Relaxed surfaces of C5Ta6 (R-3m)

Miller indices refer to the conventional cell with roughly a = 3.1 Å, c = 45.2 Å. A slab's termination, or an adsorbate's site, needn't be the most stable one. Unless it was free, the lattice is the bulk crystal's, which may come from another functional.

A (0 1 -1 11) slab (25 C and 30 Ta atoms), relaxed in r2SCAN+D4:
55
Lattice="3.1394 0 0 1.5697 18.1909 0 0 0 24.5811" pbc="T T F"
C 3.137 11.122 7.502
C 3.137 7.945 7.604
Ta 1.567 12.559 7.616
C 3.139 4.814 7.683
Ta 1.566 9.502 7.739
C 3.139 1.652 7.755
Ta 1.568 6.376 7.829
C 1.571 16.674 7.834
Ta 1.57 3.224 7.917
Ta 1.571 0.106 8.008
Ta 3.141 15.224 8.065
C 1.567 9.601 9.838
Ta 3.135 11.105 9.793
C 1.568 6.447 9.905
Ta 3.137 8.045 9.928
C 1.569 3.299 10.027
Ta 3.138 4.829 9.989
C 1.57 0.157 10.1
Ta 3.14 1.761 10.056
C 3.14 15.174 10.199
Ta 1.571 16.743 10.172
Ta 1.572 13.659 10.277
Ta 1.566 9.607 12.024
C 3.138 8.113 12.129
Ta 1.569 3.36 12.246
C 3.138 4.951 12.206
Ta 1.568 6.527 12.161
Ta 1.57 0.243 12.335
C 3.139 1.802 12.291
Ta 3.141 15.267 12.42
C 1.571 16.844 12.375
C 1.572 13.681 12.452
Ta 3.143 12.187 12.557
Ta 3.137 8.136 14.304
Ta 3.139 5.052 14.409
C 1.569 6.62 14.382
Ta 3.138 1.842 14.525
C 1.569 3.446 14.481
C 1.57 0.305 14.554
Ta 1.571 16.965 14.592
C 3.142 12.194 14.743
Ta 1.572 13.749 14.654
C 3.141 15.347 14.676
Ta 1.574 10.689 14.788
Ta 1.568 6.571 16.516
Ta 1.569 3.497 16.573
Ta 1.569 0.38 16.664
C 3.139 5.12 16.747
C 3.139 1.951 16.826
Ta 3.143 12.292 16.842
Ta 3.141 15.418 16.752
C 1.57 16.98 16.898
Ta 3.142 9.235 16.965
C 1.572 13.849 16.978
C 1.572 10.673 17.079

A (0 1 -1 14) slab (25 C and 30 Ta atoms), relaxed in r2SCAN+D4:
55
Lattice="3.1394 0 0 0 19.8118 0 0 0 24.4679" pbc="T T F"
C 1.57 8.334 7.434
Ta 0 6.921 7.545
C 1.57 11.499 7.708
Ta 0 9.952 7.799
C 1.57 14.641 8.023
Ta 0 13.037 8.062
C 1.57 17.746 8.309
Ta 0 16.168 8.351
C 1.57 1.092 8.54
Ta 0 19.271 8.619
Ta 0 2.512 8.784
Ta 1.57 5.028 9.467
C 0 6.567 9.593
Ta 1.57 8.145 9.753
C 0 9.74 9.883
Ta 1.57 11.334 10.016
C 0 12.865 10.165
Ta 1.57 14.392 10.316
C 0 16 10.426
Ta 1.57 17.582 10.633
C 0 19.137 10.722
Ta 1.57 0.819 10.827
Ta 0 3.3 11.578
C 1.57 4.812 11.616
Ta 0 6.385 11.781
C 1.57 7.96 11.947
Ta 0 9.558 12.095
C 1.57 11.106 12.234
Ta 0 12.654 12.373
C 1.57 14.252 12.521
Ta 0 15.828 12.687
C 1.57 17.4 12.852
Ta 0 18.912 12.89
Ta 1.57 1.581 13.641
C 0 3.076 13.746
Ta 1.57 4.631 13.835
C 0 6.212 14.042
Ta 1.57 7.82 14.152
C 0 9.347 14.303
Ta 1.57 10.878 14.452
C 0 12.472 14.585
Ta 1.57 14.068 14.715
C 0 15.646 14.875
Ta 1.57 17.184 15.001
Ta 0 19.701 15.684
Ta 0 2.941 15.849
C 1.57 1.309 15.928
Ta 0 6.044 16.117
C 1.57 4.466 16.158
C 1.57 7.571 16.445
Ta 0 9.175 16.406
Ta 0 12.26 16.669
C 1.57 10.713 16.76
Ta 0 15.292 16.923
C 1.57 13.878 17.033

A (01-18) slab (25 C and 30 Ta atoms), relaxed in r2SCAN+D4:
55
Lattice="3.1394 0 0 0 16.8551 0 0 0 27.4076" pbc="T T F"
C 1.57 14.84 7.721
Ta 0 16.203 7.71
Ta 0 13.291 8.214
C 1.57 11.755 8.276
Ta 0 10.262 8.714
C 1.57 8.701 8.761
C 1.57 5.61 9.224
Ta 0 7.176 9.189
C 1.57 2.533 9.715
Ta 0 4.122 9.673
Ta 0 1.075 9.995
Ta 1.57 15.195 9.994
C 0 13.704 10.274
Ta 1.57 12.18 10.571
C 0 10.606 10.768
Ta 1.57 9.024 11.056
C 0 7.517 11.275
Ta 1.57 6.007 11.497
C 0 4.418 11.743
Ta 1.57 2.829 12.012
C 0 1.28 12.196
Ta 0 14.021 12.425
Ta 1.57 16.669 12.497
C 1.57 12.559 12.745
Ta 0 10.999 12.969
C 1.57 9.437 13.233
Ta 0 7.868 13.479
C 1.57 6.33 13.704
Ta 0 4.792 13.929
C 1.57 3.223 14.175
Ta 0 1.661 14.439
C 1.57 0.101 14.663
Ta 1.57 12.846 14.911
Ta 0 15.494 14.982
C 0 11.38 15.211
Ta 1.57 9.831 15.395
C 0 8.242 15.664
Ta 1.57 6.653 15.91
C 0 5.143 16.132
Ta 1.57 3.636 16.352
C 0 2.054 16.639
Ta 1.57 0.48 16.837
C 0 15.811 17.133
Ta 0 11.585 17.413
Ta 1.57 14.32 17.414
Ta 0 8.537 17.734
C 1.57 10.127 17.693
Ta 0 5.484 18.219
C 1.57 7.05 18.184
C 1.57 3.959 18.647
Ta 0 2.397 18.693
C 1.57 0.904 19.132
Ta 0 16.224 19.194
Ta 0 13.312 19.698
C 1.57 14.675 19.686
